Relaxed crystal structures

RbKFe2F6 (I422), relaxed in r2SCAN+U:
{"group": "I422", "cell": {"a": 5.832, "c": 8.409}, "sites": [["Rb", "2a", 0, 0, 0], ["K", "2b", 0, 0, 0.5], ["Fe", "4d", 0, 0.5, 0.25], ["F", "4c", 0, 0.5, 0], ["F", "8j", 0.2577, 0.7577, 0.25]]}

RbKMn2F6 (Fm-3m), relaxed in r2SCAN+U:
{"group": "Fm-3m", "cell": {"a": 8.428}, "sites": [["Rb", "4a", 0, 0, 0], ["K", "4b", 0.5, 0.5, 0.5], ["Mn", "8c", 0.25, 0.25, 0.25], ["F", "24d", 0, 0.25, 0.25]]}

RbFe2F7 (Cm), relaxed in r2SCAN+U:
{"group": "Cm", "cell": {"a": 9.703, "b": 5.638, "c": 9.756, "beta": 108.91}, "sites": [["Rb", "2a", 0, 0, 0], ["Rb", "2a", 0.4983, 0, 0.507], ["Fe", "2a", 0.123, 0, 0.3773], ["Fe", "2a", 0.3742, 0, 0.1278], ["Fe", "2a", 0.6263, 0, 0.8783], ["Fe", "2a", 0.8725, 0, 0.6268], ["F", "2a", 0.2477, 0, 0.2483], ["F", "2a", 0.2571, 0, 0.751], ["F", "2a", 0.5011, 0, 0.0062], ["F", "2a", 0.748, 0, 0.2453], ["F", "2a", 0.7511, 0, 0.7587], ["F", "2a", 0.9974, 0, 0.4967], ["F", "4b", 0.0085, 0.2563, 0.761], ["F", "4b", 0.2411, 0.2435, 0.4923], ["F", "4b", 0.2526, 0.2478, 0.0042], ["F", "4b", 0.4967, 0.2487, 0.2492]]}

RbFe2F6 (Fmmm), relaxed in r2SCAN+U:
{"group": "Fmmm", "cell": {"a": 7.99, "b": 8.037, "c": 8.106}, "sites": [["Rb", "4a", 0, 0, 0], ["Fe", "8f", 0.25, 0.25, 0.25], ["F", "8c", 0, 0.25, 0.25], ["F", "8d", 0.25, 0, 0.25], ["F", "8e", 0.25, 0.25, 0]]}

RbFe2F6 (Imm2), relaxed in r2SCAN+U:
{"group": "Imm2", "cell": {"a": 5.64, "b": 5.734, "c": 8.125}, "sites": [["Rb", "2a", 0, 0, 0], ["Fe", "2b", 0, 0.5, 0.2464], ["Fe", "2b", 0, 0.5, 0.7465], ["F", "2b", 0, 0.5, 0.0075], ["F", "2b", 0, 0.5, 0.4858], ["F", "8e", 0.2459, 0.259, 0.2472]]}
